Relaxed point defects in CuAlSe2 (I-42d)

Each is one defect in a periodic cell, named by the atoms that it adds and removes. Nearby atoms may have rearranged, and its site needn't be the most stable one. Unless it was free, the lattice is the bulk crystal's, which may come from another functional.

Al in place of one Se atom (Al13Cu12Se23, charge -1, atomic moments summing to 0.9 μB), relaxed in r2SCAN:
48
Lattice="2.7973 -8.3918 -5.5248 2.7973 8.3918 -5.5248 8.3918 -2.7973 5.5248" pbc="T T T"
Cu 5.693 -2.706 -8.342
Al 8.234 0.015 -8.266
Cu 5.496 2.858 -8.181
Se 4.213 -4.094 -7.05
Se 7.049 -1.492 -6.774
Se 4.194 1.331 -6.842
Al 5.429 -5.594 -5.558
Cu 2.832 -2.804 -5.562
Al 5.636 -0.063 -5.503
Cu 2.807 2.808 -5.507
Cu 8.477 -2.881 -5.418
Se 6.973 -4.246 -4.153
Se 12.567 -4.196 -4.177
Se 7 1.391 -4.151
Se 4.254 4.213 -4.171
Al 3.945 -6.981 -4.143
Se 4.215 -1.419 -4.125
Se 9.862 -1.395 -4.119
Al 5.627 -2.842 -2.789
Al 11.215 -2.815 -2.754
Cu 2.835 0.032 -2.762
Cu 8.41 -0.01 -2.76
Al 5.614 2.794 -2.776
Cu 8.374 -5.631 -2.744
Se 9.79 -9.731 -1.434
Se 6.999 -7.053 -1.36
Se 4.216 -4.178 -1.365
Se 9.784 -4.182 -1.393
Se 1.43 -1.405 -1.4
Se 6.981 -1.413 -1.388
Se 9.819 1.42 -1.393
Se 4.201 1.473 -1.408
Se 7.027 4.178 -1.399
Al 8.414 -8.377 -0.001
Cu 5.633 -5.611 -0.008
Al 2.85 -2.758 0.011
Al 8.398 -2.781 -0.019
Cu 5.536 -0.005 -0.029
Al 8.388 2.781 -0.013
Se 6.982 1.394 1.337
Se 9.789 -6.964 1.375
Se 7.024 -4.18 1.371
Se 4.173 -1.377 1.418
Se 9.769 -1.389 1.378
Cu 5.604 -2.786 2.736
Al 8.401 0.059 2.734
Al 8.413 -5.572 2.751
Cu 8.317 -2.842 5.405

Al in place of one Se atom (Al13Cu12Se23, charge -3), loosely relaxed in r2SCAN:
48
Lattice="2.7973 -8.3918 -5.5248 2.7973 8.3918 -5.5248 8.3918 -2.7973 5.5248" pbc="T T T"
Cu 5.65 -2.774 -8.254
Se 4.258 -4.21 -6.926
Se 7.1 -1.39 -6.909
Se 4.244 1.34 -6.892
Al 5.647 -0.09 -5.577
Cu 2.834 -2.881 -5.516
Cu 8.416 -2.818 -5.525
Cu 2.839 2.749 -5.547
Al 5.378 -5.788 -5.101
Al 3.616 -7.243 -4.366
Se 12.498 -4.328 -4.183
Se 9.89 -1.442 -4.172
Se 7.011 1.361 -4.182
Se 4.234 4.194 -4.174
Se 7.053 -4.191 -4.121
Se 4.249 -1.421 -4.13
Al 5.416 -8.006 -2.954
Cu 3.831 -5.563 -2.877
Cu 8.31 5.54 -2.877
Al 5.681 -2.808 -2.776
Al 11.264 -2.818 -2.763
Cu 8.467 -0.026 -2.812
Al 5.588 2.728 -2.794
Cu 8.425 -5.591 -2.711
Cu 2.882 0.042 -2.739
Se 9.695 -9.764 -1.559
Se 1.396 -1.442 -1.469
Se 9.851 -4.174 -1.356
Se 7.06 -1.384 -1.388
Se 9.81 1.405 -1.401
Se 4.206 1.481 -1.369
Se 7.001 4.133 -1.429
Se 7.042 -7.011 -1.342
Se 4.336 -4.016 -1.22
Cu 10.907 5.364 -0.289
Al 8.456 -8.384 -0.02
Cu 5.669 -5.629 0.029
Al 8.44 -2.777 -0.015
Al 2.785 -2.699 0.045
Cu 5.516 -0.048 -0.049
Al 8.317 2.713 -0.025
Se 9.801 -7.043 1.423
Se 7.06 -4.175 1.365
Se 4.13 -1.362 1.422
Se 9.791 -1.389 1.39
Se 6.961 1.334 1.365
Al 8.416 -5.633 2.694
Al 8.434 0.051 2.787

Al in place of one Se atom (Al13Cu12Se23, charge +2, atomic moments summing to 0.5 μB), relaxed in r2SCAN:
48
Lattice="2.7973 -8.3918 -5.5248 2.7973 8.3918 -5.5248 8.3918 -2.7973 5.5248" pbc="T T T"
Cu 5.702 -2.782 -8.333
Al 8.365 -0.127 -8.176
Cu 5.397 2.924 -8.147
Se 4.198 -4.121 -7.023
Se 4.27 1.284 -6.92
Se 7.033 -1.527 -6.789
Al 5.542 -5.523 -5.65
Cu 2.832 -2.768 -5.586
Cu 2.897 2.77 -5.578
Cu 8.477 -2.932 -5.454
Al 5.668 -0.068 -5.461
Al 11.181 0 -5.528
Se 4.265 4.166 -4.161
Al 3.888 -7.033 -4.142
Se 6.954 -4.268 -4.146
Se 12.623 -4.224 -4.139
Se 4.209 -1.418 -4.139
Se 9.838 -1.417 -4.146
Se 7.025 1.382 -4.135
Cu 8.405 -5.639 -2.795
Al 5.619 -2.807 -2.784
Al 11.19 -2.834 -2.782
Cu 2.842 0.034 -2.792
Cu 8.427 -0.022 -2.758
Al 5.634 2.77 -2.757
Se 9.849 -9.696 -1.42
Se 7.005 -7.034 -1.403
Se 4.236 -4.224 -1.392
Se 9.79 -4.202 -1.425
Se 1.476 -1.388 -1.374
Se 6.997 -1.415 -1.396
Se 4.199 1.419 -1.381
Se 9.874 1.386 -1.419
Se 7.062 4.166 -1.403
Cu 10.989 5.453 -0.207
Al 8.446 2.749 -0.057
Cu 5.645 -5.632 0.003
Al 2.854 -2.816 0.026
Al 8.418 -2.791 -0.044
Cu 5.594 -0.012 -0.021
Se 9.828 -6.972 1.318
Se 9.837 -1.405 1.317
Se 7.031 1.401 1.324
Se 7.051 -4.195 1.358
Se 4.217 -1.392 1.401
Al 8.467 0.037 2.653
Al 8.437 -5.568 2.758
Cu 5.676 -2.79 2.764

Al in place of one Se atom (Al13Cu12Se23, charge -2, atomic moments summing to 0.4 μB), loosely relaxed in r2SCAN:
48
Lattice="2.7973 -8.3918 -5.5248 2.7973 8.3918 -5.5248 8.3918 -2.7973 5.5248" pbc="T T T"
Al 8.1 0.085 -8.378
Cu 5.598 -2.782 -8.333
Se 4.157 -4.178 -7.005
Se 4.26 1.302 -6.967
Se 7.016 -1.509 -6.843
Al 5.6 -0.083 -5.557
Cu 2.851 2.734 -5.609
Cu 2.913 -8.302 -5.451
Cu 8.55 -2.803 -5.521
Al 5.239 -5.752 -5.418
Se 12.531 -4.241 -4.221
Se 6.98 -4.124 -4.225
Se 4.168 -1.398 -4.157
Se 6.962 1.382 -4.195
Se 4.204 4.184 -4.196
Se 9.89 -1.424 -4.105
Al 3.545 -6.776 -3.827
Cu 5.504 -5.818 -2.934
Al 5.594 -2.787 -2.798
Cu 2.774 0.033 -2.775
Cu 8.393 -0.008 -2.802
Al 5.544 2.751 -2.794
Cu 8.114 -5.635 -2.719
Al 11.212 -2.886 -2.744
Se 9.809 -9.825 -1.458
Se 9.723 -4.228 -1.409
Se 4.174 -4.115 -1.409
Se 1.362 -1.393 -1.392
Se 6.969 -1.391 -1.394
Se 9.791 1.403 -1.405
Se 4.118 1.468 -1.384
Se 7.001 4.127 -1.446
Se 7.035 -7.225 -1.269
Cu 5.614 -5.616 -0.175
Cu 11.136 -5.646 -0.018
Al 8.365 -2.8 -0.039
Al 2.797 -2.743 0.005
Cu 5.489 -0.01 -0.041
Al 8.339 2.74 -0.016
Al 8.568 -8.442 0.081
Se 6.984 -4.206 1.33
Se 9.741 -1.384 1.321
Se 4.091 -1.353 1.413
Se 6.909 1.393 1.359
Se 9.852 -7.03 1.494
Al 8.395 -5.595 2.722
Cu 5.554 -2.783 2.697
Al 8.348 0.025 2.719

Al in place of one Cu atom (Al13Cu11Se24, charge +2), loosely relaxed in r2SCAN:
48
Lattice="2.7973 -8.3918 -5.5248 2.7973 8.3918 -5.5248 8.3918 -2.7973 5.5248" pbc="T T T"
Al 5.592 0.001 -11.045
Cu 5.629 -2.799 -8.292
Cu 5.549 2.806 -8.296
Al 8.414 -0.07 -8.233
Se 4.19 -4.182 -6.916
Se 6.975 -1.399 -6.885
Se 4.205 1.393 -6.903
Al 5.633 -5.546 -5.591
Cu 2.8 -2.769 -5.525
Cu 8.364 -2.831 -5.507
Al 5.582 0.003 -5.503
Al 11.138 0.035 -5.476
Cu 2.804 2.791 -5.525
Al 5.641 5.548 -5.469
Se 4.203 -7 -4.154
Se 12.573 -4.183 -4.157
Se 9.78 -1.409 -4.157
Se 6.983 1.4 -4.152
Se 6.955 -4.214 -4.123
Se 4.185 -1.386 -4.13
Se 4.202 4.189 -4.146
Cu 8.401 -5.593 -2.769
Al 5.579 -2.783 -2.765
Cu 8.375 -0.005 -2.771
Al 5.599 2.784 -2.777
Al 11.122 2.775 -2.813
Cu 8.393 5.553 -2.752
Al 11.151 -2.732 -2.72
Cu 2.802 0.035 -2.744
Se 9.813 -9.772 -1.38
Se 6.995 -7.006 -1.399
Se 4.175 -4.187 -1.405
Se 9.796 -4.186 -1.401
Se 1.386 -1.405 -1.37
Se 6.986 -1.412 -1.388
Se 4.211 1.411 -1.373
Se 9.796 1.391 -1.394
Se 6.975 4.183 -1.379
Al 8.358 2.755 -0.072
Cu 5.582 -5.593 -0.009
Al 8.389 -2.797 -0.033
Cu 5.614 -0.001 0.003
Se 9.775 -6.971 1.368
Se 6.995 -4.185 1.357
Se 4.206 -1.4 1.394
Se 9.79 -1.417 1.362
Se 7.017 1.404 1.382
Al 8.467 0.033 2.696

Al in place of one Cu atom (Al13Cu11Se24, charge +1, atomic moments summing to 0.4 μB), loosely relaxed in r2SCAN:
48
Lattice="2.7973 -8.3918 -5.5248 2.7973 8.3918 -5.5248 8.3918 -2.7973 5.5248" pbc="T T T"
Cu 5.661 -2.803 -8.27
Al 8.374 -0.04 -8.312
Se 4.196 -4.178 -6.916
Se 7.005 -1.376 -6.888
Se 4.205 1.413 -6.885
Al 5.565 -5.601 -5.572
Cu 8.374 -2.814 -5.494
Al 5.599 0.009 -5.514
Al 11.09 0.116 -5.483
Cu 2.794 2.789 -5.482
Cu 8.395 2.787 -5.477
Al 5.747 5.479 -5.483
Se 4.102 -7.12 -4.284
Se 6.934 -4.227 -4.159
Se 4.212 -1.401 -4.161
Se 9.783 -1.385 -4.14
Se 6.98 1.393 -4.117
Se 4.238 4.191 -4.14
Se 12.539 -4.193 -4.039
Cu 2.778 -5.64 -2.836
Cu 8.383 -5.581 -2.777
Al 5.587 -2.805 -2.771
Cu 2.857 0.056 -2.806
Al 11.14 -2.729 -2.686
Cu 8.393 0.004 -2.728
Al 5.61 2.799 -2.746
Al 11.183 2.836 -2.716
Cu 8.443 5.595 -2.709
Se 9.719 -9.598 -1.391
Se 6.931 -6.973 -1.43
Se 4.234 -4.275 -1.433
Se 9.762 -4.175 -1.375
Se 1.638 -1.515 -1.406
Se 6.973 -1.419 -1.38
Se 4.206 1.422 -1.373
Se 9.813 1.417 -1.356
Se 6.993 4.21 -1.372
Al 11.02 5.371 -0.287
Cu 11.174 -5.582 0.001
Al 8.365 -2.795 0.002
Cu 5.597 -0.003 0.004
Al 8.399 2.821 -0.038
Se 7.002 1.443 1.346
Se 9.748 -6.956 1.398
Se 7.01 -4.188 1.406
Se 4.226 -1.413 1.404
Se 9.75 -1.397 1.399
Al 8.408 0.087 2.709

One Cu vacancy (Al24Cu23Se48, charge -1), relaxed in r2SCAN:
95
Lattice="-8.3918 -8.3918 -5.5248 8.3918 -8.3918 -5.5248 5.5945 -5.5945 11.0496" pbc="T T T"
Se 1.395 -15.444 -9.734
Cu 0.043 -14.031 -8.337
Se 1.406 -18.165 -6.923
Se -4.188 -12.577 -6.903
Se 1.393 -12.578 -6.923
Al -5.615 -11.166 -5.566
Cu 2.794 -19.572 -5.529
Cu 2.795 -13.989 -5.535
Al 0.003 -11.196 -5.537
Al 5.62 -11.169 -5.489
Cu 2.808 -8.393 -5.527
Se 1.376 -15.388 -4.15
Se 7.004 -9.742 -4.208
Se 4.216 -18.179 -4.144
Se -1.379 -12.592 -4.147
Se 4.208 -12.596 -4.148
Se -4.217 -9.799 -4.146
Se 1.381 -9.794 -4.15
Se -1.381 -6.997 -4.149
Se 4.222 -6.99 -4.147
Cu 2.796 -16.782 -2.763
Al -0.001 -13.991 -2.763
Al 5.593 -13.981 -2.763
Cu -2.798 -11.189 -2.767
Cu 2.799 -11.195 -2.761
Cu 8.355 -11.152 -2.802
Al -5.612 -8.358 -2.801
Al 0.001 -8.394 -2.764
Al 5.617 -8.433 -2.806
Cu -2.797 -5.589 -2.765
Cu 2.806 -5.599 -2.766
Se -1.403 -15.364 -1.378
Se 4.198 -15.366 -1.378
Se 1.394 -12.607 -1.378
Se 7 -12.602 -1.388
Se -1.397 -9.774 -1.379
Se 4.196 -9.774 -1.385
Se -4.194 -7.013 -1.389
Se 1.394 -7.008 -1.381
Se 6.992 -7.019 -1.405
Se -1.407 -4.173 -1.384
Se 4.251 -20.987 -1.321
Cu 5.595 -16.793 0.005
Al 2.793 -13.992 0.005
Al 8.396 -13.979 0.001
Cu -0.005 -11.191 0.014
Cu 5.598 -11.189 -0.004
Al -2.803 -8.389 -0.001
Al 2.802 -8.392 -0.008
Al 8.394 -8.393 -0.028
Cu -0.005 -5.583 0.003
Cu 5.608 -5.609 -0.014
Se 4.176 -18.195 1.377
Se 1.412 -15.382 1.391
Se 7.017 -15.386 1.38
Se -1.424 -12.578 1.394
Se 4.176 -12.584 1.378
Se 9.783 -12.59 1.388
Se 1.421 -9.784 1.382
Se 7.02 -9.788 1.375
Se -1.417 -6.993 1.382
Se 4.18 -6.993 1.38
Se 1.42 -4.186 1.38
Al 2.798 -16.799 2.753
Al 8.406 -16.784 2.767
Cu -0.043 -14.023 2.792
Cu 5.595 -13.987 2.757
Cu 11.229 -13.95 2.805
Al -2.836 -11.205 2.8
Al 2.789 -11.195 2.771
Al 8.4 -11.185 2.762
Cu -0.002 -8.391 2.77
Cu 5.597 -8.393 2.761
Al 2.797 -5.583 2.756
Se 4.193 -15.406 4.138
Se 9.802 -15.406 4.143
Se 1.385 -12.571 4.14
Se 6.993 -12.569 4.141
Se -1.394 -9.811 4.143
Se 4.194 -9.808 4.142
Se 9.783 -9.8 4.147
Se 1.405 -6.971 4.142
Se 4.201 -4.215 4.148
Cu 2.786 -13.988 5.52
Al 5.598 -11.186 5.527
Al 11.212 -11.213 5.485
Cu 2.802 -8.384 5.533
Cu 8.386 -8.388 5.533
Al 5.592 -5.594 5.547
Al -0.026 -11.212 5.559
Se 1.383 -9.787 6.898
Se 6.973 -9.794 6.909
Se 4.218 -6.999 6.921
Al 5.631 -8.374 8.325
Se 6.942 -6.986 9.724
